Relaxed structures: P63/mmc Ti(0001) on Fm-3m Cu(111)

7 cells of Ti(0001) on 9 of Cu(111), with [1-540] along [10-1]; the film is strained by −2.3% and −2.3% in the plane and +1.5% along its normal. The learned potential PET-MAD placed the film on the substrate, for up to three pairs of terminations. DFT then relaxed up to 6 Å on each side of the interface, with the rest of the substrate held and the rest of the film rigid, and the same atoms of each slab alone.

The interface (Cu54Ti35), relaxed in r2SCAN+rVV10:
89
Lattice="7.5718 0 0 -3.7859 6.5574 0 0 0 35.84" pbc="T T F"
Cu 1.262 0.724 7.074
Cu 3.786 0.724 7.074
Cu 6.31 0.724 7.074
Cu 0.001 2.909 7.074
Cu 2.524 2.909 7.074
Cu 5.048 2.909 7.074
Cu -1.261 5.095 7.074
Cu 1.262 5.095 7.074
Cu 3.786 5.095 7.074
Cu 0 1.452 9.101
Cu 2.524 1.452 9.101
Cu 5.048 1.452 9.101
Cu -1.262 3.638 9.101
Cu 1.262 3.638 9.101
Cu 3.786 3.638 9.101
Cu -2.524 5.824 9.101
Cu 0 5.824 9.101
Cu 2.524 5.824 9.101
Cu 0.005 0.002 11.134
Cu 2.529 0.002 11.134
Cu 5.053 0.002 11.134
Cu -1.257 2.188 11.134
Cu 1.267 2.188 11.134
Cu 3.791 2.188 11.134
Cu -2.519 4.374 11.134
Cu 0.005 4.374 11.134
Cu 2.529 4.374 11.134
Cu 1.268 0.725 13.186
Cu 3.795 0.728 13.195
Cu 6.314 0.742 13.182
Cu 0.006 2.917 13.186
Cu 2.522 2.906 13.187
Cu 5.054 2.92 13.189
Cu -1.241 5.096 13.183
Cu 1.274 5.099 13.186
Cu 3.794 5.099 13.177
Cu 0.01 1.475 15.24
Cu 3.753 3.638 15.221
Cu -2.487 5.801 15.207
Cu 2.535 5.866 15.207
Cu 2.52 1.437 15.258
Cu 5.044 1.49 15.256
Cu -1.252 3.64 15.257
Cu 1.252 3.642 15.252
Cu 0.033 5.83 15.258
Cu -3.65 6.542 17.221
Cu 5.115 0.105 17.341
Cu 4.966 4.256 17.275
Cu 2.456 4.497 17.259
Cu -1.212 6.466 17.348
Cu -1.197 2.179 17.368
Cu 1.294 2.205 17.363
Cu 3.711 2.177 17.362
Cu -0.02 4.369 17.375
Ti 7.097 0.143 19.578
Ti 2.29 1.065 19.602
Ti 4.988 2 19.599
Ti 0.119 2.932 19.596
Ti 2.85 3.806 19.583
Ti -1.989 4.846 19.585
Ti 0.662 5.731 19.595
Ti 0.658 1.361 21.847
Ti -1.499 3.257 21.849
Ti 1.218 4.176 21.846
Ti 3.912 5.121 21.822
Ti 5.536 0.441 21.864
Ti 3.366 2.304 21.874
Ti -0.944 6.053 21.869
Ti 7.158 0.122 24.245
Ti 2.29 1.059 24.245
Ti 4.994 1.995 24.245
Ti 0.127 2.932 24.245
Ti 2.831 3.869 24.245
Ti -2.037 4.806 24.245
Ti 0.668 5.742 24.245
Ti 5.534 0.43 26.634
Ti 0.667 1.367 26.634
Ti 3.371 2.303 26.634
Ti -1.497 3.24 26.634
Ti 1.208 4.177 26.634
Ti 3.912 5.114 26.634
Ti -0.956 6.051 26.634
Ti 7.156 0.116 28.837
Ti 2.289 1.052 28.837
Ti 4.993 1.989 28.837
Ti 0.125 2.926 28.837
Ti 2.83 3.863 28.837
Ti -2.038 4.8 28.837
Ti 0.666 5.736 28.837

The strained slab of P63/mmc Ti(0001) alone (Ti35), relaxed in r2SCAN+rVV10:
35
Lattice="7.5718 0 0 -3.7859 6.5574 0 0 0 22.4" pbc="T T F"
Ti 7.158 0.127 6.601
Ti 2.29 1.066 6.599
Ti 4.995 2.001 6.602
Ti 0.128 2.938 6.598
Ti 2.832 3.875 6.6
Ti -2.035 4.811 6.599
Ti 0.668 5.749 6.597
Ti 5.536 0.439 8.794
Ti 0.668 1.379 8.793
Ti 3.372 2.315 8.794
Ti -1.494 3.252 8.793
Ti 1.209 4.189 8.791
Ti 3.915 5.125 8.793
Ti -0.953 6.062 8.791
Ti 7.16 0.127 11.2
Ti 2.293 1.064 11.2
Ti 4.997 2.001 11.2
Ti 0.129 2.938 11.2
Ti 2.834 3.874 11.2
Ti -2.034 4.811 11.2
Ti 0.67 5.748 11.2
Ti 5.537 0.435 13.589
Ti 0.669 1.372 13.589
Ti 3.374 2.309 13.589
Ti -1.494 3.246 13.589
Ti 1.21 4.183 13.589
Ti 3.914 5.119 13.589
Ti -0.953 6.056 13.589
Ti 7.159 0.121 15.792
Ti 2.291 1.058 15.792
Ti 4.996 1.995 15.792
Ti 0.128 2.932 15.792
Ti 2.832 3.868 15.792
Ti -2.035 4.805 15.792
Ti 0.669 5.742 15.792
